Relaxed crystal structures

Nb2CuBe2 (P4/mbm), relaxed in r2SCAN:
{"group": "P4/mbm", "cell": {"a": 5.951, "c": 3.626}, "sites": [["Nb", "4g", 0.1693, 0.6693, 0], ["Be", "4h", 0.3708, 0.8708, 0.5], ["Cu", "2b", 0, 0, 0.5]]}

Ti2CuBe2 (P4/mbm), relaxed in r2SCAN:
{"group": "P4/mbm", "cell": {"a": 5.902, "c": 3.558}, "sites": [["Ti", "4g", 0.17, 0.67, 0], ["Be", "4h", 0.3715, 0.8715, 0.5], ["Cu", "2b", 0, 0, 0.5]]}

Zr2Cu2In (P4/mbm), relaxed in r2SCAN:
{"group": "P4/mbm", "cell": {"a": 7.116, "c": 3.546}, "sites": [["Zr", "4g", 0.1708, 0.6708, 0], ["Cu", "4h", 0.3772, 0.8772, 0.5], ["In", "2b", 0, 0, 0.5]]}

Zr2Cu2Ga (P4/mbm), relaxed in r2SCAN:
{"group": "P4/mbm", "cell": {"a": 6.584, "c": 3.894}, "sites": [["Zr", "4g", 0.1706, 0.6706, 0], ["Cu", "4h", 0.3697, 0.8697, 0.5], ["Ga", "2b", 0, 0, 0.5]]}

Zr2Cu2Zn (P4/mbm), relaxed in PBEsol:
{"group": "P4/mbm", "cell": {"a": 6.825, "c": 3.54}, "sites": [["Zr", "4g", 0.1721, 0.6721, 0], ["Cu", "4h", 0.373, 0.873, 0.5], ["Zn", "2b", 0, 0, 0.5]]}

Zr2Cu2Zn (P4/mbm), relaxed in r2SCAN:
{"group": "P4/mbm", "cell": {"a": 6.894, "c": 3.556}, "sites": [["Zr", "4g", 0.1717, 0.6717, 0], ["Cu", "4h", 0.3733, 0.8733, 0.5], ["Zn", "2b", 0, 0, 0.5]]}

Zr2Cu2Cd (P4/mbm), relaxed in r2SCAN:
{"group": "P4/mbm", "cell": {"a": 7.122, "c": 3.52}, "sites": [["Zr", "4g", 0.1681, 0.6681, 0], ["Cu", "4h", 0.3753, 0.8753, 0.5], ["Cd", "2b", 0, 0, 0.5]]}

Ti2Cu2Ga (P4/mbm), relaxed in r2SCAN:
{"group": "P4/mbm", "cell": {"a": 6.719, "c": 3.204}, "sites": [["Ti", "4g", 0.1715, 0.6715, 0], ["Cu", "4h", 0.3737, 0.8737, 0.5], ["Ga", "2b", 0, 0, 0.5]]}

La3Cu2 (P4/mbm), relaxed in r2SCAN:
{"group": "P4/mbm", "cell": {"a": 8.279, "c": 3.924}, "sites": [["La", "4g", 0.163, 0.663, 0], ["Cu", "4h", 0.3843, 0.8843, 0.5], ["La", "2b", 0, 0, 0.5]]}

La2Cu2Cd (P4/mbm), relaxed in PBEsol:
{"group": "P4/mbm", "cell": {"a": 7.717, "c": 3.878}, "sites": [["La", "4g", 0.1768, 0.6768, 0], ["Cu", "4h", 0.3832, 0.8832, 0.5], ["Cd", "2b", 0, 0, 0.5]]}

LiLa2Cu2 (P4/mbm), relaxed in PBEsol:
{"group": "P4/mbm", "cell": {"a": 7.744, "c": 3.884}, "sites": [["La", "4g", 0.1706, 0.6706, 0], ["Cu", "4h", 0.3805, 0.8805, 0.5], ["Li", "2b", 0, 0, 0.5]]}
